Relaxed structures from a DFT study of Si at the (20-21)[1-210] symmetric tilt grain boundary in hcp Ru

They can include metastable forms and reference structures, such as a clean host or a free molecule. Learned potentials proposed many of the starting structures, and made any amorphous part.

A periodic cell (Ru131Si), relaxed in r2SCAN with the first 18 atoms held:
132
Lattice="8.1123 0 0 -4.0562 8.8405 0 0 0 25.0707" pbc="T T T"
Ru 1.352 1.648 0
Ru 4.056 1.648 0
Ru 6.76 1.648 0
Ru -1.352 8.221 0
Ru 1.352 8.221 0
Ru 4.056 8.221 0
Ru -1.352 4.112 1.175
Ru 1.352 4.112 1.175
Ru 4.056 4.112 1.175
Ru -2.704 6.351 1.331
Ru 0 6.351 1.331
Ru 2.704 6.351 1.331
Ru -2.704 6.351 23.74
Ru 0 6.351 23.74
Ru 2.704 6.351 23.74
Ru -1.352 4.112 23.895
Ru 1.352 4.112 23.895
Ru 4.056 4.112 23.895
Ru 1.348 0.004 2.207
Ru 4.053 0.005 2.205
Ru 6.758 0.005 2.206
Ru 0 2.249 2.369
Ru 2.703 2.248 2.369
Ru 5.409 2.248 2.369
Ru -0.001 4.717 3.39
Ru 2.704 4.716 3.39
Ru 5.406 4.717 3.391
Ru -1.353 6.997 3.522
Ru 1.351 6.997 3.522
Ru 4.056 6.997 3.523
Ru -0.002 0.619 4.486
Ru 2.703 0.618 4.486
Ru 5.403 0.618 4.486
Ru 1.354 2.869 4.663
Ru 4.056 2.871 4.67
Ru 6.759 2.869 4.663
Ru -1.357 5.358 5.619
Ru 1.349 5.358 5.619
Ru 4.053 5.359 5.62
Ru -2.704 7.62 5.808
Ru 0 7.616 5.812
Ru 2.704 7.621 5.808
Ru 1.349 1.239 6.733
Ru 4.053 1.235 6.74
Ru 6.756 1.239 6.734
Ru 0 3.499 6.923
Ru 2.704 3.498 6.927
Ru 5.409 3.498 6.926
Ru -2.706 5.99 7.877
Ru -0.003 5.986 7.878
Ru 2.701 5.991 7.877
Ru -1.352 8.241 8.061
Ru 1.351 8.24 8.061
Ru 4.057 8.242 8.056
Ru -0.003 1.863 9.017
Ru 2.703 1.86 9.031
Ru 5.405 1.859 9.031
Ru -1.353 4.131 9.139
Ru 1.35 4.131 9.139
Ru 4.055 4.137 9.158
Ru -1.364 6.614 10.182
Ru 1.359 6.616 10.182
Ru 4.053 6.623 10.165
Ru 1.347 0.016 10.338
Ru 6.764 0.015 10.338
Ru -0.001 8.833 10.35
Ru 1.328 2.503 11.236
Ru 4.052 2.486 11.215
Ru 6.777 2.502 11.234
Si -0.003 4.77 11.16
Ru 2.737 4.74 11.374
Ru 5.369 4.74 11.374
Ru -0.001 0.617 12.542
Ru 2.696 0.625 12.54
Ru 5.413 0.625 12.54
Ru -2.714 7.199 12.539
Ru -0.002 7.165 12.53
Ru 2.707 7.2 12.54
Ru 0.001 4.666 13.557
Ru 2.733 4.712 13.716
Ru 5.379 4.712 13.716
Ru 1.355 2.457 13.885
Ru 4.053 2.465 13.875
Ru 6.753 2.458 13.884
Ru -2.702 8.806 14.747
Ru 0 8.815 14.726
Ru 2.7 8.806 14.746
Ru -1.338 6.564 14.866
Ru 1.335 6.565 14.868
Ru 4.054 6.57 14.912
Ru -1.349 4.117 15.895
Ru 1.348 4.116 15.896
Ru 4.056 4.11 15.929
Ru -0.001 1.832 16.055
Ru 2.703 1.835 16.061
Ru 5.407 1.834 16.06
Ru -1.351 8.209 17.007
Ru 1.35 8.21 17.007
Ru 4.056 8.212 17.017
Ru -2.702 5.962 17.189
Ru -0.001 5.957 17.182
Ru 2.699 5.962 17.189
Ru 0.001 3.476 18.147
Ru 2.699 3.479 18.144
Ru 5.415 3.479 18.145
Ru 1.351 1.216 18.337
Ru 4.054 1.215 18.338
Ru 6.757 1.216 18.337
Ru -2.702 7.601 19.263
Ru 0.001 7.599 19.263
Ru 2.703 7.601 19.263
Ru -1.353 5.342 19.449
Ru 1.348 5.342 19.449
Ru 4.054 5.343 19.445
Ru 1.353 2.856 20.406
Ru 4.056 2.856 20.407
Ru 6.761 2.856 20.406
Ru -0.001 0.604 20.586
Ru 2.703 0.605 20.585
Ru 5.406 0.606 20.586
Ru -1.353 6.988 21.55
Ru 1.351 6.988 21.549
Ru 4.056 6.988 21.548
Ru -0.001 4.709 21.68
Ru 2.703 4.709 21.679
Ru 5.407 4.709 21.678
Ru -0.001 2.244 22.702
Ru 2.703 2.246 22.7
Ru 5.409 2.245 22.7
Ru 1.35 0.001 22.864
Ru 4.054 0 22.865
Ru 6.758 0 22.864

A periodic cell (Ru131Si), relaxed in r2SCAN with the first 18 atoms held:
132
Lattice="8.1123 0 0 -4.0562 8.8405 0 0 0 25.0707" pbc="T T T"
Ru 1.352 1.648 0
Ru 4.056 1.648 0
Ru 6.76 1.648 0
Ru -1.352 8.221 0
Ru 1.352 8.221 0
Ru 4.056 8.221 0
Ru -1.352 4.112 1.175
Ru 1.352 4.112 1.175
Ru 4.056 4.112 1.175
Ru -2.704 6.351 1.331
Ru 0 6.351 1.331
Ru 2.704 6.351 1.331
Ru -2.704 6.351 23.74
Ru 0 6.351 23.74
Ru 2.704 6.351 23.74
Ru -1.352 4.112 23.895
Ru 1.352 4.112 23.895
Ru 4.056 4.112 23.895
Ru 4.051 0 2.207
Ru 6.76 0 2.207
Ru -2.707 8.839 2.206
Ru 0.001 2.243 2.365
Ru 2.703 2.244 2.365
Ru 5.408 2.243 2.37
Ru -0.001 4.706 3.388
Ru 2.703 4.706 3.388
Ru 5.407 4.705 3.389
Ru -1.353 6.987 3.52
Ru 1.351 6.987 3.524
Ru 4.056 6.987 3.52
Ru -0.004 0.603 4.481
Ru 2.703 0.603 4.481
Ru 5.405 0.605 4.486
Ru 1.353 2.854 4.665
Ru 4.057 2.853 4.663
Ru 6.759 2.852 4.663
Ru -1.355 5.341 5.617
Ru 1.349 5.341 5.619
Ru 4.052 5.341 5.617
Ru -2.704 7.599 5.808
Ru 0.001 7.603 5.803
Ru 2.704 7.602 5.803
Ru 1.349 1.213 6.743
Ru 4.044 1.219 6.741
Ru 6.766 1.22 6.742
Ru 0.002 3.475 6.917
Ru 2.702 3.475 6.917
Ru 5.408 3.481 6.915
Ru -2.707 5.954 7.881
Ru 0 5.963 7.87
Ru 2.699 5.965 7.872
Ru -1.351 8.197 8.065
Ru 1.352 8.204 8.057
Ru 4.055 8.198 8.064
Ru -0.023 1.825 8.992
Ru 2.722 1.826 8.992
Ru 5.405 1.822 9.018
Ru -1.349 4.106 9.145
Ru 4.051 4.107 9.145
Ru 1.35 4.109 9.167
Ru -1.352 6.559 10.178
Ru 1.35 6.558 10.176
Ru 4.053 6.559 10.177
Ru -2.705 8.798 10.328
Ru -0.001 8.816 10.331
Ru 2.703 8.816 10.331
Si 1.351 2.422 11.164
Ru 4.055 2.468 11.194
Ru 6.753 2.468 11.195
Ru -0.005 4.709 11.358
Ru 2.704 4.71 11.358
Ru 5.407 4.708 11.364
Ru -0.016 0.628 12.525
Ru 2.72 0.627 12.526
Ru 5.407 0.609 12.534
Ru -2.708 7.207 12.523
Ru -0.005 7.177 12.543
Ru 2.704 7.179 12.544
Ru 5.409 4.744 13.715
Ru -0.006 4.761 13.739
Ru 2.71 4.759 13.738
Ru 1.349 2.521 13.827
Ru 4.057 2.493 13.863
Ru 6.755 2.494 13.863
Ru 1.352 0.012 14.723
Ru 4.055 0.005 14.735
Ru 6.763 0.006 14.735
Ru -1.359 6.613 14.912
Ru 1.352 6.616 14.916
Ru 4.061 6.612 14.911
Ru -1.353 4.139 15.919
Ru 1.352 4.137 15.913
Ru 4.057 4.138 15.92
Ru 0.003 1.859 16.043
Ru 2.699 1.859 16.043
Ru 5.408 1.86 16.047
Ru -1.352 8.241 17.017
Ru 1.352 8.24 17.018
Ru 4.056 8.241 17.016
Ru -2.706 5.989 17.197
Ru -0.001 5.986 17.198
Ru 2.703 5.986 17.198
Ru 0 3.497 18.15
Ru 2.705 3.496 18.15
Ru 5.41 3.495 18.153
Ru 1.349 1.24 18.334
Ru 4.052 1.238 18.336
Ru 6.76 1.238 18.337
Ru -2.703 7.619 19.265
Ru 0 7.62 19.265
Ru 2.706 7.62 19.265
Ru -1.354 5.358 19.454
Ru 1.349 5.359 19.451
Ru 4.053 5.358 19.454
Ru 1.353 2.869 20.407
Ru 4.057 2.869 20.409
Ru 6.761 2.869 20.409
Ru -0.001 0.619 20.587
Ru 2.703 0.619 20.587
Ru 5.407 0.619 20.586
Ru -1.353 6.998 21.552
Ru 1.351 6.998 21.552
Ru 4.055 6.998 21.552
Ru -0.001 4.717 21.681
Ru 2.704 4.717 21.682
Ru 5.408 4.718 21.681
Ru 0 2.249 22.702
Ru 2.703 2.249 22.702
Ru 5.408 2.25 22.7
Ru 1.35 0.006 22.865
Ru 4.054 0.006 22.865
Ru 6.758 0.006 22.865

A periodic cell (Ru131Si), relaxed in r2SCAN with the first 18 atoms held:
132
Lattice="8.1123 0 0 -4.0562 8.8405 0 0 0 25.0707" pbc="T T T"
Ru 1.352 1.648 0
Ru 4.056 1.648 0
Ru 6.76 1.648 0
Ru -1.352 8.221 0
Ru 1.352 8.221 0
Ru 4.056 8.221 0
Ru -1.352 4.112 1.175
Ru 1.352 4.112 1.175
Ru 4.056 4.112 1.175
Ru -2.704 6.351 1.331
Ru 0 6.351 1.331
Ru 2.704 6.351 1.331
Ru -2.704 6.351 23.74
Ru 0 6.351 23.74
Ru 2.704 6.351 23.74
Ru -1.352 4.112 23.895
Ru 1.352 4.112 23.895
Ru 4.056 4.112 23.895
Ru 1.348 0.004 2.207
Ru 4.053 0.005 2.205
Ru 6.759 0.004 2.207
Ru 2.704 2.249 2.369
Ru 5.408 2.249 2.368
Ru 0 2.25 2.371
Ru -0.001 4.718 3.389
Ru 2.704 4.718 3.39
Ru 5.406 4.718 3.39
Ru -1.353 6.998 3.52
Ru 1.353 6.998 3.52
Ru 4.056 6.999 3.529
Ru -0.003 0.616 4.486
Ru 2.701 0.619 4.482
Ru 5.406 0.62 4.482
Ru 1.352 2.871 4.659
Ru 4.056 2.87 4.665
Ru 6.76 2.871 4.659
Ru -1.355 5.36 5.617
Ru 1.348 5.359 5.615
Ru 4.053 5.358 5.624
Ru -2.698 7.625 5.817
Ru 0 7.62 5.808
Ru 2.698 7.624 5.817
Ru 1.347 1.243 6.731
Ru 4.053 1.239 6.729
Ru 6.758 1.244 6.731
Ru 0.001 3.497 6.922
Ru 2.704 3.499 6.917
Ru 5.409 3.498 6.917
Ru -2.707 5.982 7.878
Ru -0.002 5.987 7.875
Ru 2.701 5.982 7.878
Ru -1.344 8.24 8.052
Ru 1.345 8.241 8.053
Ru 4.057 8.225 8.058
Ru -0.003 1.873 9.01
Ru 2.705 1.868 9.024
Ru 5.403 1.869 9.024
Ru -1.354 4.139 9.152
Ru 1.352 4.138 9.152
Ru 4.055 4.115 9.154
Ru -1.341 6.601 10.19
Ru 1.338 6.6 10.191
Ru 4.053 6.588 10.164
Ru 1.309 0.005 10.331
Ru 6.803 0.005 10.33
Si -0.001 8.817 10.299
Ru 1.343 2.491 11.208
Ru 4.052 2.483 11.202
Ru 6.76 2.491 11.208
Ru -0.001 4.732 11.364
Ru 2.703 4.739 11.36
Ru 5.406 4.739 11.359
Ru -0.001 0.609 12.538
Ru 2.708 0.589 12.497
Ru 5.399 0.589 12.495
Ru -0.005 7.144 12.544
Ru -2.714 7.176 12.537
Ru 2.706 7.176 12.536
Ru -0.001 4.699 13.725
Ru 2.702 4.707 13.709
Ru 5.408 4.708 13.708
Ru 1.359 2.466 13.861
Ru 4.053 2.454 13.854
Ru 6.747 2.465 13.861
Ru -2.696 8.819 14.729
Ru -0.001 8.813 14.721
Ru 2.694 8.817 14.727
Ru -1.355 6.57 14.91
Ru 1.35 6.571 14.91
Ru 4.054 6.577 14.898
Ru -1.357 4.104 15.924
Ru 1.353 4.104 15.925
Ru 4.055 4.105 15.916
Ru -0.002 1.826 16.045
Ru 2.703 1.827 16.051
Ru 5.405 1.827 16.05
Ru -1.353 8.211 17.013
Ru 1.35 8.211 17.014
Ru 4.055 8.213 17.006
Ru -2.708 5.962 17.192
Ru -0.003 5.96 17.193
Ru 2.702 5.961 17.192
Ru 0 3.473 18.149
Ru 2.706 3.475 18.151
Ru 5.407 3.474 18.151
Ru 1.349 1.216 18.335
Ru 4.053 1.215 18.336
Ru 6.757 1.216 18.335
Ru -2.703 7.6 19.263
Ru 0 7.599 19.265
Ru 2.703 7.6 19.263
Ru -1.356 5.34 19.451
Ru 1.349 5.34 19.451
Ru 4.053 5.341 19.452
Ru 1.352 2.854 20.409
Ru 4.056 2.854 20.409
Ru 6.76 2.854 20.409
Ru -0.002 0.604 20.585
Ru 2.702 0.604 20.586
Ru 5.406 0.605 20.586
Ru 1.351 6.988 21.549
Ru -1.354 6.987 21.55
Ru 4.055 6.987 21.551
Ru -0.001 4.708 21.68
Ru 2.703 4.708 21.681
Ru 5.407 4.708 21.681
Ru -0.001 2.245 22.702
Ru 2.703 2.244 22.703
Ru 5.407 2.244 22.703
Ru 1.35 0 22.864
Ru 4.054 -0.001 22.864
Ru 6.758 0 22.864

A periodic cell (Ru131Si), relaxed in r2SCAN with the first 18 atoms held:
132
Lattice="8.1123 0 0 -4.0562 8.8405 0 0 0 25.0707" pbc="T T T"
Ru 1.352 1.648 0
Ru 4.056 1.648 0
Ru 6.76 1.648 0
Ru -1.352 8.221 0
Ru 1.352 8.221 0
Ru 4.056 8.221 0
Ru -1.352 4.112 1.175
Ru 1.352 4.112 1.175
Ru 4.056 4.112 1.175
Ru -2.704 6.351 1.331
Ru 0 6.351 1.331
Ru 2.704 6.351 1.331
Ru -2.704 6.351 23.74
Ru 0 6.351 23.74
Ru 2.704 6.351 23.74
Ru -1.352 4.112 23.895
Ru 1.352 4.112 23.895
Ru 4.056 4.112 23.895
Ru 1.349 0.003 2.205
Ru 4.053 0.002 2.205
Ru 6.757 0.002 2.206
Ru 0 2.246 2.369
Ru 2.704 2.247 2.367
Ru 5.408 2.246 2.366
Ru -0.001 4.713 3.389
Ru 2.701 4.712 3.39
Ru 5.408 4.712 3.389
Ru -1.353 6.992 3.519
Ru 1.351 6.992 3.52
Ru 4.055 6.991 3.522
Ru -0.003 0.61 4.483
Ru 2.702 0.609 4.483
Ru 5.405 0.61 4.483
Ru 1.352 2.86 4.659
Ru 4.056 2.863 4.662
Ru 6.76 2.861 4.659
Ru -1.357 5.349 5.616
Ru 1.35 5.349 5.616
Ru 4.053 5.35 5.618
Ru -2.705 7.606 5.807
Ru 0.001 7.608 5.807
Ru 2.705 7.606 5.807
Ru 1.348 1.226 6.73
Ru 4.052 1.228 6.73
Ru 6.757 1.226 6.73
Ru 0.001 3.485 6.918
Ru 2.704 3.489 6.919
Ru 5.41 3.488 6.919
Ru -2.698 5.978 7.89
Ru -0.002 5.972 7.884
Ru 2.694 5.979 7.889
Ru -1.352 8.227 8.053
Ru 1.351 8.227 8.055
Ru 4.056 8.226 8.055
Ru -0.003 1.836 9.017
Ru 2.702 1.849 9.012
Ru 5.404 1.85 9.013
Ru -1.352 4.107 9.144
Ru 1.349 4.108 9.144
Ru 4.054 4.12 9.152
Ru -1.365 6.58 10.155
Ru 1.359 6.58 10.157
Ru 4.053 6.582 10.176
Ru -2.705 8.83 10.331
Ru -0.001 8.839 10.323
Ru 2.704 8.829 10.331
Ru 1.348 2.478 11.206
Ru 4.051 2.47 11.21
Ru 6.757 2.477 11.206
Ru -0.002 4.724 11.396
Ru 2.705 4.711 11.359
Ru 5.404 4.712 11.358
Ru 0 0.602 12.536
Ru 2.689 0.62 12.536
Ru 5.421 0.622 12.536
Ru -2.687 7.177 12.535
Si 0 7.202 12.532
Ru 2.682 7.178 12.534
Ru -0.001 4.726 13.676
Ru 2.707 4.714 13.714
Ru 5.405 4.713 13.714
Ru 1.35 2.478 13.864
Ru 4.054 2.47 13.86
Ru 6.759 2.479 13.864
Ru 4.057 0 14.749
Ru -2.704 8.831 14.74
Ru 2.705 8.831 14.74
Ru -1.362 6.582 14.916
Ru 1.361 6.582 14.915
Ru 4.056 6.583 14.895
Ru -1.35 4.109 15.927
Ru 1.352 4.109 15.928
Ru 4.056 4.121 15.919
Ru -0.001 1.837 16.054
Ru 2.705 1.851 16.058
Ru 5.407 1.851 16.057
Ru -1.351 8.229 17.018
Ru 1.351 8.229 17.018
Ru 4.057 8.228 17.017
Ru -2.697 5.98 17.18
Ru 0 5.973 17.187
Ru 2.695 5.98 17.181
Ru 0.001 3.487 18.154
Ru 2.705 3.491 18.152
Ru 5.41 3.49 18.152
Ru 1.35 1.228 18.34
Ru 4.055 1.229 18.34
Ru 6.759 1.227 18.34
Ru -2.704 7.608 19.264
Ru 0.001 7.61 19.264
Ru 2.707 7.608 19.265
Ru -1.355 5.351 19.454
Ru 1.351 5.351 19.455
Ru 4.055 5.351 19.452
Ru 1.354 2.862 20.412
Ru 4.057 2.864 20.409
Ru 6.761 2.862 20.411
Ru -0.001 0.611 20.588
Ru 2.704 0.61 20.587
Ru 5.407 0.611 20.587
Ru 4.056 6.992 21.549
Ru -1.353 6.994 21.552
Ru 1.352 6.994 21.552
Ru 0 4.715 21.681
Ru 2.702 4.714 21.681
Ru 5.409 4.713 21.681
Ru -0.001 2.247 22.702
Ru 2.703 2.247 22.704
Ru 5.408 2.247 22.704
Ru 1.35 0.003 22.865
Ru 4.054 0.003 22.865
Ru 6.759 0.003 22.865

A periodic cell (Ru131Si), relaxed in r2SCAN with the first 18 atoms held:
132
Lattice="8.1123 0 0 -4.0562 8.8405 0 0 0 25.0707" pbc="T T T"
Ru 1.352 1.648 0
Ru 4.056 1.648 0
Ru 6.76 1.648 0
Ru -1.352 8.221 0
Ru 1.352 8.221 0
Ru 4.056 8.221 0
Ru -1.352 4.112 1.175
Ru 1.352 4.112 1.175
Ru 4.056 4.112 1.175
Ru -2.704 6.351 1.331
Ru 0 6.351 1.331
Ru 2.704 6.351 1.331
Ru -2.704 6.351 23.74
Ru 0 6.351 23.74
Ru 2.704 6.351 23.74
Ru -1.352 4.112 23.895
Ru 1.352 4.112 23.895
Ru 4.056 4.112 23.895
Ru 1.349 0.002 2.208
Ru 4.053 0.001 2.207
Ru 6.758 0.002 2.207
Ru 0 2.246 2.369
Ru 2.704 2.246 2.369
Ru 5.408 2.246 2.369
Ru -0.001 4.712 3.392
Ru 2.703 4.712 3.391
Ru 5.407 4.712 3.39
Ru -1.354 6.991 3.524
Ru 1.353 6.992 3.523
Ru 4.055 6.992 3.522
Ru -0.003 0.61 4.487
Ru 2.702 0.611 4.488
Ru 5.404 0.611 4.488
Ru 1.353 2.861 4.665
Ru 4.056 2.861 4.664
Ru 6.76 2.86 4.666
Ru 4.052 5.349 5.62
Ru -1.356 5.35 5.622
Ru 1.348 5.351 5.622
Ru -2.702 7.609 5.81
Ru 0 7.61 5.813
Ru 2.703 7.608 5.81
Ru 1.347 1.227 6.737
Ru 4.052 1.225 6.739
Ru 6.758 1.227 6.738
Ru 0 3.486 6.923
Ru 2.704 3.486 6.924
Ru 5.409 3.486 6.924
Ru -2.705 5.973 7.879
Ru -0.003 5.971 7.884
Ru 2.7 5.974 7.879
Ru -1.363 8.226 8.076
Ru 1.363 8.226 8.075
Ru 4.056 8.222 8.069
Ru -0.003 1.846 9.018
Ru 2.696 1.847 9.025
Ru 5.41 1.847 9.024
Ru -1.352 4.119 9.153
Ru 1.349 4.119 9.154
Ru 4.054 4.13 9.155
Ru -1.36 6.585 10.177
Ru 1.356 6.586 10.177
Ru 4.054 6.595 10.188
Ru -2.716 8.831 10.343
Ru -0.001 8.832 10.331
Ru 2.715 8.831 10.342
Ru 1.325 2.473 11.228
Ru 4.052 2.487 11.204
Ru 6.78 2.474 11.228
Ru -0.002 4.723 11.361
Ru 2.694 4.711 11.365
Ru 5.414 4.712 11.365
Si -0.002 0.558 12.535
Ru 2.792 0.616 12.536
Ru 5.317 0.616 12.536
Ru -2.722 7.2 12.535
Ru -0.004 7.179 12.534
Ru 2.718 7.2 12.535
Ru 0 4.724 13.71
Ru 2.696 4.713 13.707
Ru 5.416 4.714 13.707
Ru 1.326 2.473 13.842
Ru 6.781 2.475 13.843
Ru 4.054 2.487 13.865
Ru -2.716 8.831 14.728
Ru -0.001 8.833 14.739
Ru 2.715 8.832 14.728
Ru -1.359 6.587 14.896
Ru 1.358 6.587 14.894
Ru 4.055 6.596 14.884
Ru -1.352 4.119 15.918
Ru 1.35 4.119 15.917
Ru 4.056 4.131 15.915
Ru 2.698 1.848 16.046
Ru 5.411 1.847 16.046
Ru -0.001 1.847 16.052
Ru -1.364 8.227 16.996
Ru 1.362 8.227 16.996
Ru 4.055 8.224 17.003
Ru -2.705 5.975 17.192
Ru -0.002 5.973 17.187
Ru 2.701 5.974 17.191
Ru 0.001 3.487 18.148
Ru 2.705 3.486 18.147
Ru 5.409 3.487 18.147
Ru 1.348 1.227 18.333
Ru 4.054 1.225 18.331
Ru 6.759 1.227 18.333
Ru -2.701 7.609 19.261
Ru 0.001 7.61 19.258
Ru 2.703 7.609 19.261
Ru 4.054 5.349 19.45
Ru -1.354 5.351 19.448
Ru 1.35 5.35 19.447
Ru 1.353 2.861 20.405
Ru 4.057 2.861 20.406
Ru 6.76 2.861 20.405
Ru -0.001 0.61 20.583
Ru 2.704 0.612 20.582
Ru 5.406 0.611 20.582
Ru -1.354 6.993 21.548
Ru 1.352 6.992 21.548
Ru 4.055 6.993 21.549
Ru -0.001 4.712 21.678
Ru 2.703 4.713 21.679
Ru 5.407 4.713 21.679
Ru -0.001 2.247 22.701
Ru 2.703 2.247 22.701
Ru 5.408 2.246 22.701
Ru 1.349 0.003 22.863
Ru 4.054 0.002 22.863
Ru 6.759 0.003 22.864

A periodic cell (Ru131Si), relaxed in r2SCAN with the first 18 atoms held:
132
Lattice="8.1123 0 0 -4.0562 8.8405 0 0 0 25.0707" pbc="T T T"
Ru 1.352 1.648 0
Ru 4.056 1.648 0
Ru 6.76 1.648 0
Ru -1.352 8.221 0
Ru 1.352 8.221 0
Ru 4.056 8.221 0
Ru -1.352 4.112 1.175
Ru 1.352 4.112 1.175
Ru 4.056 4.112 1.175
Ru -2.704 6.351 1.331
Ru 0 6.351 1.331
Ru 2.704 6.351 1.331
Ru -2.704 6.351 23.74
Ru 0 6.351 23.74
Ru 2.704 6.351 23.74
Ru -1.352 4.112 23.895
Ru 1.352 4.112 23.895
Ru 4.056 4.112 23.895
Ru 1.349 0.002 2.206
Ru 4.054 0.002 2.207
Ru 6.756 0.002 2.207
Ru -0.003 2.245 2.367
Ru 2.706 2.246 2.366
Ru 5.407 2.247 2.376
Ru -0.001 4.713 3.388
Ru 2.703 4.713 3.387
Ru 5.407 4.708 3.39
Ru -1.353 6.992 3.52
Ru 1.352 6.99 3.525
Ru 4.056 6.992 3.52
Ru -0.002 0.609 4.483
Ru 2.701 0.609 4.481
Ru 5.406 0.604 4.487
Ru 1.352 2.861 4.665
Ru 4.051 2.865 4.673
Ru 6.766 2.866 4.672
Ru -1.356 5.349 5.621
Ru 1.348 5.347 5.618
Ru 4.053 5.349 5.62
Ru -2.704 7.602 5.81
Ru 0.002 7.609 5.806
Ru 2.702 7.609 5.805
Ru 1.349 1.223 6.726
Ru 4.051 1.221 6.733
Ru 6.758 1.22 6.734
Ru 0.007 3.479 6.908
Ru 2.698 3.48 6.907
Ru 5.408 3.474 6.927
Ru -2.708 5.984 7.872
Ru 0.009 5.97 7.892
Ru 2.689 5.971 7.893
Ru -1.352 8.22 8.057
Ru 1.351 8.206 8.066
Ru 4.057 8.22 8.057
Ru -0.004 1.827 9.024
Ru 2.704 1.827 9.024
Ru 5.406 1.843 9.015
Si 1.351 4.091 9.051
Ru -1.387 4.122 9.156
Ru 4.088 4.122 9.157
Ru -1.358 6.589 10.176
Ru 1.349 6.614 10.155
Ru 4.058 6.589 10.176
Ru 1.35 0.005 10.33
Ru -0.006 8.834 10.336
Ru 2.708 8.834 10.336
Ru 1.348 2.503 11.185
Ru 4.057 2.478 11.208
Ru 6.75 2.479 11.208
Ru 0.035 4.703 11.318
Ru 2.666 4.704 11.317
Ru 5.405 4.729 11.373
Ru 0.005 0.619 12.535
Ru 2.696 0.62 12.536
Ru 5.407 0.618 12.538
Ru -2.708 7.189 12.537
Ru -0.007 7.198 12.528
Ru 2.703 7.197 12.529
Ru -0.014 4.739 13.684
Ru 2.717 4.739 13.683
Ru 5.407 4.733 13.717
Ru 1.348 2.494 13.854
Ru 4.049 2.493 13.86
Ru 6.761 2.492 13.86
Ru 1.351 -0.001 14.738
Ru 4.056 0.002 14.739
Ru 6.758 0.001 14.74
Ru -1.354 6.598 14.903
Ru 1.351 6.595 14.887
Ru 4.054 6.598 14.903
Ru -1.351 4.127 15.921
Ru 1.351 4.135 15.89
Ru 4.052 4.128 15.921
Ru 5.406 1.851 16.047
Ru -0.002 1.851 16.053
Ru 2.701 1.851 16.053
Ru -1.353 8.23 17.017
Ru 1.351 8.23 17.011
Ru 4.055 8.23 17.017
Ru -2.707 5.98 17.191
Ru 0 5.978 17.19
Ru 2.699 5.978 17.19
Ru 0.002 3.491 18.149
Ru 2.703 3.491 18.149
Ru 5.409 3.491 18.146
Ru 1.349 1.233 18.337
Ru 4.052 1.231 18.336
Ru 6.758 1.231 18.336
Ru -2.704 7.614 19.264
Ru 0.001 7.614 19.264
Ru 2.704 7.613 19.264
Ru -1.355 5.354 19.45
Ru 4.052 5.354 19.45
Ru 1.35 5.353 19.45
Ru 1.352 2.865 20.407
Ru 4.056 2.865 20.406
Ru 6.761 2.865 20.406
Ru -0.003 0.614 20.587
Ru 2.703 0.614 20.587
Ru 5.407 0.615 20.587
Ru 4.055 6.994 21.55
Ru -1.353 6.994 21.55
Ru 1.351 6.995 21.551
Ru -0.001 4.715 21.68
Ru 2.703 4.715 21.681
Ru 5.407 4.714 21.68
Ru -0.001 2.248 22.702
Ru 2.703 2.248 22.701
Ru 5.408 2.249 22.701
Ru 1.35 0.004 22.865
Ru 4.053 0.004 22.864
Ru 6.758 0.004 22.865
